Relaxed structures: amorphous Sc49Zr30Hf21 oxide

A learned potential made each cell by melting and quenching, and DFT then relaxed it at 0 K.

A cell of the glass, with its volume free (Hf8O65Sc18Zr11), relaxed in r2SCAN+rVV10:
102
Lattice="10.7018 0 0 0 10.7018 0 0 0 10.7018" pbc="T T T"
Sc 4.641 6.116 0.241
Sc 9.903 2.268 0.446
Sc 7.38 8.291 0.523
O 2.84 0.943 0.61
Zr 1.577 4.533 0.586
Zr 1.75 9.823 0.629
O 8.42 3.579 0.658
O 0.121 0.386 0.758
O 6.087 2.093 0.849
Zr 10.196 7.192 1.063
Zr 4.129 2.46 1.27
O 5.831 4.799 1.293
O 6.36 10.13 1.269
O 8.394 1.033 1.555
O 3.253 4.239 1.717
O 0.416 3.41 1.915
O 3.761 7.001 1.925
Sc 4.955 8.764 1.926
O 0.668 8.7 1.99
O 1.112 6.076 2.102
O 8.756 8.425 2.093
Sc 9.629 10.239 2.179
O 6.405 7.48 2.341
O 3.066 9.535 2.34
O 9.114 5.908 2.416
Sc 7.729 4.124 2.511
Hf 6.651 0.852 2.844
O 4.639 1.288 2.796
Sc 4.652 5.456 3.155
Zr 2.231 7.768 3.386
Sc 0.409 2.285 3.629
O 6.735 2.728 3.603
Hf 0.003 5.232 3.6
O 10.53 0.367 3.702
O 2.298 1.77 3.737
O 9.339 3.591 3.773
Hf 7.743 7.123 3.786
O 6.653 5.297 3.924
O 5.441 9.979 3.921
Hf 3.456 0.134 4.008
O 7.946 0.142 4.237
O 4.128 3.873 4.343
O 3.628 6.752 4.421
O 0.729 6.955 4.585
O 0.921 3.875 4.886
O 2.354 9.291 4.852
O 9.21 5.927 4.998
O 8.918 8.668 4.989
O 6.486 7.748 5.241
Hf 5.852 3.525 5.348
Zr 9.749 0.025 5.539
Sc 2.734 2.835 5.53
Zr 6.743 9.691 5.622
Sc 9.211 4.038 5.796
O 3.504 0.861 5.881
O 0.848 1.073 6.123
O 6.375 1.487 6.075
Hf 10.089 7.448 6.14
O 9.392 2.043 6.215
O 5.284 5.364 6.379
Sc 4.114 7.056 6.357
O 7.432 3.947 6.591
O 4.476 3.023 6.853
O 10.7 9.357 6.895
O 5.246 9.809 6.905
Sc 2.105 10.259 6.851
O 8.299 10.484 7.14
Sc 7.783 1.903 7.433
O 8.512 6.903 7.405
Sc 4.939 1.089 7.499
O 2.862 5.911 7.463
O 10.116 4.19 7.608
O 2.905 8.435 7.572
O 2.125 2.938 7.665
Zr 6.716 5.891 7.689
Zr 0.224 2.385 7.764
O 0.325 6.817 7.786
O 5.453 7.473 7.953
Sc 3.783 4.348 8.26
O 3.356 0.193 8.448
O 0.832 0.498 8.702
Sc 9.553 5.808 8.893
Zr 1.921 7.117 8.895
Hf 4.572 9.045 8.855
Zr 9.876 10.032 8.878
O 6.534 2.203 8.952
O 7.866 4.824 9
O 9.112 1.423 9.221
O 5.407 5.143 9.241
O 5.767 10.54 9.314
Sc 2.444 1.666 9.476
O 0.791 3.006 9.992
O 3.811 3.012 9.957
O 2.885 5.641 10.019
O 0.327 8.692 10.003
O 2.944 8.61 10.166
O 8.354 9.756 10.172
Sc 6.69 3.846 10.265
O 0.377 5.924 10.313
Hf 7.13 0.734 10.387
O 8.684 7.013 10.442
O 5.438 7.983 10.596

A cell of the glass, with its volume free (Hf7O63Sc18Zr11), relaxed in r2SCAN+rVV10:
99
Lattice="10.6414 0 0 0 10.6414 0 0 0 10.6414" pbc="T T T"
O 0.782 1.93 0.302
O 7.871 8.325 0.335
O 3.166 1.093 0.372
O 6.143 1.22 0.371
Sc 9.962 3.323 0.37
O 4.101 6.08 0.441
Sc 6.429 9.89 0.435
O 10.398 7.459 0.603
Hf 2.424 3.153 0.677
O 0.902 9.984 0.845
O 4.613 9.179 0.891
O 4.418 3.352 1.288
Hf 5.643 5.116 1.344
Zr 8.65 6.516 1.255
O 2.456 8.03 1.317
O 9.156 0.012 1.556
O 7.119 3.644 1.573
O 1.65 4.842 1.57
Sc 3.189 10.005 1.966
Sc 0.39 0.956 2.189
Sc 5.908 1.966 2.215
Zr 2.862 6.302 2.243
O 9.959 2.796 2.346
Sc 0.546 8.391 2.268
O 6.496 10.418 2.498
O 9.573 5.275 2.593
O 7.09 6.291 2.567
O 1.876 2.406 2.691
O 4.659 5.882 2.939
O 4.245 0.893 2.987
Sc 8.317 3.665 3.138
O 9.109 8.3 3.058
Sc 0.681 4.172 3.273
O 1.442 9.902 3.338
Zr 8.377 10.437 3.368
O 1.454 7.06 3.58
O 3.953 8.99 3.745
O 7.371 1.752 3.839
O 5.257 3.385 3.973
O 10.044 0.825 4.052
Sc 3.39 2.475 4.077
O 2.628 4.609 4.21
Hf 7.663 7.292 4.233
Hf 5.314 10.262 4.269
O 7.095 9.196 4.6
Sc 4.58 5.126 4.819
Sc 2.233 8.532 4.897
O 7.758 4.236 4.953
O 10.636 4.512 5.125
O 6.043 6.571 5.232
O 4.826 1.29 5.451
O 2.268 1.949 5.668
O 8.912 6.775 5.66
O 3.437 6.885 5.717
Zr 0.461 0.811 5.752
Zr 6.547 2.674 5.757
Sc 1.53 5.769 5.818
O 1.962 10.076 6.147
O 0.834 7.634 6.178
O 4.765 9.565 6.35
Hf 9.032 4.864 6.414
O 9.717 10.235 6.539
O 5.214 4.048 6.569
Hf 5.13 7.607 6.623
O 7.301 0.976 6.724
Sc 9.751 8.287 6.829
Zr 3.448 0.614 6.886
O 10.46 2.264 7.071
O 2.577 4.575 7.104
O 7.062 8.312 7.21
O 7.945 3.344 7.355
O 0.052 5.227 7.639
Sc 6.394 10.228 7.82
O 7.876 5.782 7.998
Sc 8.94 1.178 8.089
Zr 1.351 3.37 8.052
O 2.092 1.426 8.204
O 4.908 0.92 8.286
Sc 4.289 4.7 8.256
O 4.874 6.657 8.354
O 9.509 7.819 8.801
O 10.441 0.067 9.094
Zr 7.329 7.501 9.068
O 2.869 9.474 9.065
Zr 7.62 4.195 9.248
O 7.859 10.309 9.23
O 2.1 6.839 9.344
O 3.174 3.386 9.402
O 5.711 3.783 9.446
O 5.689 8.805 9.356
Zr 0.306 6.261 9.489
O 8.772 2.551 9.685
Hf 1.674 0.225 9.803
Sc 4.755 2.005 9.925
O 0.859 4.183 9.863
Zr 3.792 7.937 10.03
O 9.227 5.159 10.42
Sc 9.533 9.522 10.397
O 6.896 5.964 10.54

A cell of the glass, with its volume free (Hf8O65Sc18Zr11), relaxed in r2SCAN+rVV10:
102
Lattice="10.8071 0 0 0 10.8071 0 0 0 10.8071" pbc="T T T"
O 5.427 3.916 0.005
O 7.462 5.953 0.088
Sc 0.531 7.038 0.167
Zr 8.68 9.371 0.294
Hf 1.782 9.794 0.815
O 3.015 3.23 0.859
O 6.542 9.27 0.919
O 8.154 3.468 1.037
O 4.748 6.519 0.965
O 5.935 1.315 1.189
Sc 1.23 4.103 1.348
O 3.639 10.359 1.268
O 0.462 0.37 1.566
Sc 7.843 1.522 1.719
Zr 4.782 2.894 1.693
O 8.752 7.878 1.659
O 10.736 5.739 1.846
Sc 8.509 5.818 1.834
O 1.088 8.28 1.955
O 8.739 10.453 2.242
O 0.406 2.883 2.689
O 2.797 5.967 2.774
Hf 7.203 8.888 2.901
O 5.346 4.378 2.96
Hf 4.786 6.512 3.007
O 6.984 6.748 3.132
Sc 4.546 10.515 3.1
O 5.109 8.523 3.195
Hf 10.364 0.907 3.295
O 4.204 1.798 3.349
O 8.834 2.167 3.436
Zr 1.15 6.819 3.364
O 6.521 10.802 3.594
O 8.836 5.126 3.762
Hf 10.254 3.836 4.191
O 3.185 10.396 4.572
O 0.695 5.291 4.719
O 0.805 1.562 4.818
Sc 2.813 1.596 4.812
O 7.867 8.691 4.774
O 9.43 0.131 4.948
O 10.026 7.487 4.929
O 3.096 3.627 5.042
Hf 5.124 3.913 4.961
O 4.842 6.025 5.034
Zr 8.067 6.568 5.062
O 1.842 7.693 5.053
Zr 7.286 0.581 5.407
O 6.178 2.305 5.639
O 6.943 4.886 5.763
Zr 9.586 9.228 6.008
O 9.992 3.34 6.063
Zr 2.8 9.142 6.154
Zr 0.495 6.621 6.467
O 0.692 10.052 6.45
O 5.637 10.74 6.515
Sc 10.663 1.449 6.706
O 9.272 5.712 6.745
O 3.402 1.735 6.767
O 8.46 1.734 6.771
O 7.147 7.414 6.908
O 4.528 8.059 6.944
O 4.671 4.233 6.999
Hf 2.64 3.688 7.068
Hf 8.198 3.799 7.077
Zr 5.513 6.127 7.093
O 8.049 10.096 7.059
O 1.233 5.071 7.481
O 1.803 7.722 7.582
O 10.094 8.091 7.634
Zr 5.18 1.54 7.774
Sc 6.294 9.211 7.768
O 1.166 2.488 7.968
O 2.855 9.897 7.995
O 7.188 5.27 8.349
O 10.191 0.44 8.516
O 6.79 2.673 8.462
Sc 8.628 6.823 8.487
Sc 0.84 9.559 8.529
Sc 8.193 0.926 8.58
Sc 3.431 8.036 8.805
O 9.17 3.487 8.903
O 6.408 0.139 8.951
O 3.188 3.804 8.996
O 4.673 6.345 9.037
Sc 0.232 4.341 9.119
O 7.744 8.386 9.497
O 4.24 1.275 9.569
O 5.054 8.91 9.566
O 10.119 6.092 9.664
Sc 2.478 2.132 9.771
O 1.564 0.273 10.015
Zr 7.304 4.064 10.115
O 2.071 8.314 10.252
Sc 3.792 5.115 10.421
O 10.541 9.16 10.437
Sc 10.603 1.113 10.453
O 0.593 2.942 10.606
O 1.735 5.458 10.618
Sc 6.057 7.472 10.619
Sc 5.231 10.641 10.63
O 8.599 0.719 10.696

A cell of the glass, with its volume free (Hf8O65Sc18Zr11), relaxed in r2SCAN+rVV10:
102
Lattice="10.7783 0 0 0 10.7783 0 0 0 10.7783" pbc="T T T"
O 2.647 0.682 0.006
O 0.1 1.32 0.053
O 0.58 9.55 0.208
O 7.35 6.122 0.434
O 6.13 8.448 0.502
O 1.1 3.746 0.684
Sc 9.603 10.608 0.658
Sc 6.939 1.605 0.784
O 4.029 2.883 0.819
O 1.646 6.502 0.971
O 9.878 7.016 1.035
O 3.574 8.753 0.955
O 6.99 3.57 1.113
Zr 2.977 4.722 1.126
O 4.711 5.827 1.184
Sc 1.643 1.804 1.469
Zr 10.58 5.172 1.531
Sc 8.039 7.927 1.567
Sc 0.577 8.283 1.729
Sc 5.208 9.811 1.808
O 8.648 1.111 2.052
O 5.794 0.906 2.283
Sc 6.586 5.193 2.294
O 9.603 9.328 2.367
Sc 3.766 7.389 2.506
O 9.25 4.266 2.733
O 2.688 3.339 2.795
O 6.976 9.139 2.755
Zr 4.42 2.212 2.901
O 2.995 0.695 3.008
O 0.391 2.137 2.966
O 2.866 5.752 3.215
O 7.964 6.617 3.192
O 1.917 8.301 3.338
O 0.153 6.102 3.433
O 5.707 3.78 3.578
O 5.407 6.408 3.559
O 4.511 8.99 3.577
Zr 8.317 10.499 3.638
Hf 9.331 2.523 3.773
O 7.479 1.586 4.268
Sc 2.871 9.897 4.314
Sc 6.547 7.791 4.432
Sc 1.653 2.815 4.515
Zr 9.195 5.745 4.615
O 9.859 0.456 4.696
Sc 4.297 5.061 4.717
Zr 1.676 6.703 4.782
O 4.293 2.423 5.02
O 8.193 4.018 4.992
O 7.39 9.564 5.193
O 10.615 2.999 5.32
Hf 6.539 2.914 5.44
O 2.305 4.56 5.604
O 3.64 6.81 5.552
O 7.86 6.728 5.748
O 1.854 1.21 5.785
O 10.646 6.903 5.868
O 1.945 8.671 5.9
O 4.103 10.18 6.047
O 5.755 4.701 6.226
Hf 10.423 1.249 6.513
O 5.708 7.913 6.475
Hf 6.161 10.053 6.647
Hf 3.641 1.373 6.724
O 5.875 1.375 6.847
O 8.581 1.938 6.781
Zr 3.691 8.172 7.122
Hf 0.507 8.272 7.307
Hf 6.744 6.183 7.361
O 10.656 10.146 7.511
O 2.133 6.722 7.617
Zr 2.395 4.641 7.797
O 7.641 10.284 7.932
O 3.567 2.952 8.021
O 0.53 1.745 8.313
O 0.64 4.352 8.327
O 8.337 5.432 8.348
Sc 7.589 1.486 8.408
O 5.198 9.519 8.382
O 3.223 0.484 8.499
O 2.047 9.029 8.708
O 7.127 7.589 8.891
O 5.837 5.219 9.01
O 10.773 7.318 9.016
O 3.993 7.575 9.201
Zr 1.209 0.157 9.362
O 8.698 2.792 9.413
O 6.18 2.458 9.621
Sc 10.612 3.169 9.707
Hf 6.924 9.528 9.694
Sc 4.199 1.912 9.811
O 2.889 5.167 9.826
Zr 9.022 6.804 9.769
Sc 2.04 7.05 9.751
Sc 3.811 9.66 9.912
Zr 7.391 4.218 9.984
O 7.988 0.424 10.306
Sc 5.471 6.723 10.297
O 5.364 0.092 10.612
O 9.542 4.845 10.579
O 8.663 8.791 10.55

A cell of the glass, with its volume free (Hf8O65Sc18Zr11), relaxed in r2SCAN+rVV10:
102
Lattice="10.8743 0 0 0 10.8743 0 0 0 10.8743" pbc="T T T"
O 1.692 8.456 0.036
O 9.668 0.24 0.052
Sc 7.943 1.502 0.333
O 7.347 8.266 0.272
O 8.502 3.444 0.621
O 10.799 6.27 0.578
Sc 5.473 9.323 0.58
O 4.564 7.403 0.71
O 3.543 3.1 0.845
O 3.898 10.47 0.94
Zr 1.59 2.646 1.089
Hf 9.964 4.624 1.437
O 8.195 5.902 1.536
O 6.266 2.198 1.625
O 5.529 4.631 1.57
Sc 0.847 7.68 1.709
O 9.771 8.569 1.912
Zr 10.302 10.586 2.013
O 0.176 1.559 2.133
O 8.54 0.939 2.219
Hf 7.938 7.805 2.201
Hf 4.465 6.177 2.28
O 0.917 4.302 2.393
Sc 7.282 3.913 2.466
O 6.631 9.446 2.502
Sc 4.41 2.861 2.631
O 2.528 6.84 2.601
O 1.298 9.638 2.631
Zr 3.151 10.6 2.684
O 2.598 1.821 2.876
O 6.024 7.007 3.142
Zr 6.768 0.536 3.151
O 9.191 3.88 3.215
O 4.843 0.715 3.384
O 3.53 4.582 3.357
O 4.012 8.904 3.496
Hf 1.718 5.372 3.908
O 0.481 7.121 3.901
Zr 9.511 1.933 4.003
O 9.739 10.574 4.046
O 8.223 7.824 4.195
O 7.332 2.164 4.255
O 6.559 4.607 4.262
Sc 2.287 8.219 4.458
Hf 5.823 8.577 4.496
O 0.39 2.59 4.627
Zr 2.352 2.187 4.924
Sc 10.057 8.619 4.907
O 4.378 2.46 5.001
O 6.7 10.399 4.999
O 2.793 0.188 5.07
Sc 7.679 6.046 5.223
O 2.861 6.56 5.349
O 1.818 4.222 5.641
Sc 4.847 0.379 5.779
Hf 6.096 3.334 5.775
O 1.068 9.101 5.76
O 6.284 7.246 5.946
O 9.349 1.752 6.035
O 4.525 9.207 6.033
O 9.461 6.296 6.091
Sc 8.161 0.112 6.612
Sc 0.066 3.055 6.636
O 9.157 9.045 6.674
O 6.332 1.57 6.825
O 4.642 4.276 6.828
O 7.536 4.361 6.831
O 1.558 1.718 6.885
Zr 3.114 5.383 7.022
Hf 2.095 10.344 7.01
O 3.825 0.573 7.616
Sc 5.516 8.214 7.61
Hf 9.36 7.278 7.788
O 6.606 10.042 7.785
O 4.09 6.783 8.129
O 1.796 4.153 8.237
O 0.555 10.622 8.275
O 9.932 2.981 8.418
O 0.462 6.965 8.359
O 2.498 8.925 8.364
O 8.693 0.38 8.531
O 7.408 7.577 8.534
Sc 2.684 2.243 8.628
Sc 5.684 0.916 8.715
Zr 8.069 3.853 8.674
O 9.13 5.585 9.193
Sc 10.471 1.141 9.28
O 4.472 2.426 9.32
Sc 0.67 8.873 9.289
Zr 7.842 9.565 9.404
O 9.594 8.577 9.464
O 5.05 8.892 9.533
O 6.991 2.372 9.574
O 6.525 4.914 9.726
Zr 0.738 5.371 9.666
Zr 3.388 7.678 9.864
O 1.523 1.634 10.136
O 2.513 5.858 10.248
Sc 7.597 6.422 10.281
O 6.65 10.851 10.555
Sc 5.443 3.462 10.684
O 0.219 3.747 10.847

A cell of the glass, with its volume free (Hf7O63Sc18Zr11), relaxed in r2SCAN+rVV10:
99
Lattice="10.7359 0 0 0 10.7359 0 0 0 10.7359" pbc="T T T"
O 2.772 9.481 0.04
Sc 1.6 2.604 0.242
O 5.302 10.203 0.257
Sc 8.671 8.285 0.374
Hf 4.794 3.75 0.514
O 1.236 6.372 0.623
O 2.844 4.264 0.891
Zr 9.314 2.362 1.128
O 9.142 6.429 1.076
Hf 3.635 0.396 1.245
Sc 7.533 5.135 1.378
Sc 1.448 8.397 1.356
O 10.232 8.946 1.437
O 4.997 2.066 1.624
O 0.253 3.539 1.611
O 7.619 0.91 1.752
O 2.253 1.674 1.959
O 5.5 4.952 1.952
O 3.736 7.748 1.979
O 7.846 8.58 2.156
O 8.181 3.51 2.334
O 10.143 0.918 2.433
Zr 1.165 5.183 2.379
O 2.289 9.919 2.452
Sc 8.698 10.25 2.826
O 4.852 10.578 2.879
Zr 9.382 7.236 3.058
O 0.886 7.394 3.119
Sc 4.404 6.056 3.159
Sc 6.157 1.578 3.282
O 7.677 6.048 3.332
Zr 1.175 0.757 3.431
O 10.235 5.342 3.529
Zr 3.961 9.062 3.729
O 2.655 5.036 3.756
O 5.448 7.612 3.941
Sc 8.521 4.265 4.178
O 9.574 8.934 4.337
O 6.909 3.072 4.461
O 7.415 0.175 4.624
O 1.739 2.174 4.766
O 2.249 10.18 4.835
O 10.443 0.634 5.012
O 4.895 1.54 4.969
Sc 1.147 8.292 4.968
O 5.035 5.241 5.094
O 2.967 7.406 5.095
Sc 6.577 6.562 5.2
O 9.614 3.498 5.676
O 8.384 5.869 5.734
O 4.739 9.443 5.674
Sc 2.988 1.14 5.92
Zr 2.912 4.922 5.855
Zr 8.972 10.398 5.887
Sc 5.739 3.419 5.962
O 0.249 7.026 6.191
Hf 5.843 0.323 6.286
Sc 0.284 2.183 6.291
O 3.754 3.239 6.621
O 1.183 4.288 6.557
Hf 10.057 5.204 6.642
Hf 3.866 8.087 6.899
O 6.109 7.346 7.189
O 2.001 8.861 7.217
O 9.355 8.87 7.176
O 7.228 10.02 7.234
O 9.532 1.057 7.373
O 6.263 1.987 7.358
O 4.162 0.453 7.548
O 1.661 1.152 7.472
O 3.585 6.109 7.528
O 6.376 4.542 7.633
Zr 0.27 8.075 8.047
O 9.193 4.667 8.317
Hf 7.609 8.382 8.297
Sc 4.432 2.277 8.488
Zr 5.446 5.881 8.748
O 0.84 6.32 8.716
O 4.136 8.771 8.743
Sc 2.527 10.433 8.784
Sc 7.572 3.511 9.063
Hf 9.758 0.397 9.207
O 9.207 7.379 9.228
O 0.502 9.725 9.227
O 3.992 4.122 9.284
O 0.918 4.023 9.743
Zr 2.358 5.395 9.74
O 8.171 9.867 9.797
O 5.851 2.38 9.941
O 6.469 7.638 9.857
O 8.371 1.735 9.952
Sc 10.058 5.432 10.027
O 3.166 1.388 10.089
O 6.4 4.862 10.282
O 4.068 6.436 10.276
O 0.064 1.408 10.536
Sc 6.764 0.723 10.693
O 8.747 4.08 10.716
Zr 4.548 8.344 10.715
